Relaxed crystal structures

Ca2WO5 (P21/c), relaxed in HSE06:
{"group": "P2_1/c", "cell": {"a": 7.438, "b": 5.294, "c": 11.059, "beta": 108.9}, "sites": [["Ca", "4e", 0.154, 0.0759, 0.314], ["Ca", "4e", 0.3424, 0.5096, 0.1306], ["W", "2a", 0, 0, 0], ["W", "2b", 0.5, 0, 0], ["O", "4e", 0.0065, 0.2346, 0.614], ["O", "4e", 0.1123, 0.7058, 0.6434], ["O", "4e", 0.2513, 0.1267, 0.0005], ["O", "4e", 0.3941, 0.6951, 0.9275], ["O", "4e", 0.4448, 0.1535, 0.8345]]}

Ca3Sn2O7 (Cmc21), relaxed in HSE06:
{"group": "Cmc2_1", "cell": {"a": 19.63, "b": 5.562, "c": 5.716}, "sites": [["Ca", "4a", 0, 0.2367, 0], ["Ca", "8b", 0.1915, 0.2407, 0.1103], ["Sn", "8b", 0.1004, 0.2513, 0.5539], ["O", "4a", 0, 0.353, 0.5921], ["O", "8b", 0.0786, 0.0516, 0.2542], ["O", "8b", 0.1211, 0.4488, 0.8509], ["O", "8b", 0.2001, 0.1601, 0.5168]]}

CaSb2O6 (P-31m), relaxed in HSE06:
{"group": "P-31m", "cell": {"a": 5.245, "c": 5.063}, "sites": [["Ca", "1a", 0, 0, 0], ["Sb", "2d", "1/3", "2/3", 0.5], ["O", "6k", 0.3689, 0, 0.2859]]}

SrCa5O6 (C2/m), relaxed in HSE06:
{"group": "C2/m", "cell": {"a": 5.955, "b": 10.316, "c": 5.95, "beta": 109.48}, "sites": [["Sr", "2a", 0, 0, 0], ["Ca", "2d", 0, 0.5, 0.5], ["Ca", "4g", 0, 0.3334, 0], ["Ca", "4h", 0, 0.1685, 0.5], ["O", "4i", 0.2579, 0, 0.7436], ["O", "8j", 0.2436, 0.3283, 0.7464]]}

CaTe2O5 (P21/c), relaxed in HSE06:
{"group": "P2_1/c", "cell": {"a": 9.556, "b": 5.808, "c": 11.063, "beta": 114.26}, "sites": [["Ca", "4e", 0.0267, 0.1971, 0.1411], ["Te", "4e", 0.2567, 0.6803, 0.2176], ["Te", "4e", 0.3499, 0.1372, 0.489], ["O", "4e", 0.1175, 0.643, 0.5844], ["O", "4e", 0.1336, 0.5164, 0.2802], ["O", "4e", 0.2095, 0.5202, 0.8431], ["O", "4e", 0.2251, 0.0835, 0.595], ["O", "4e", 0.4761, 0.6062, 0.0889]]}
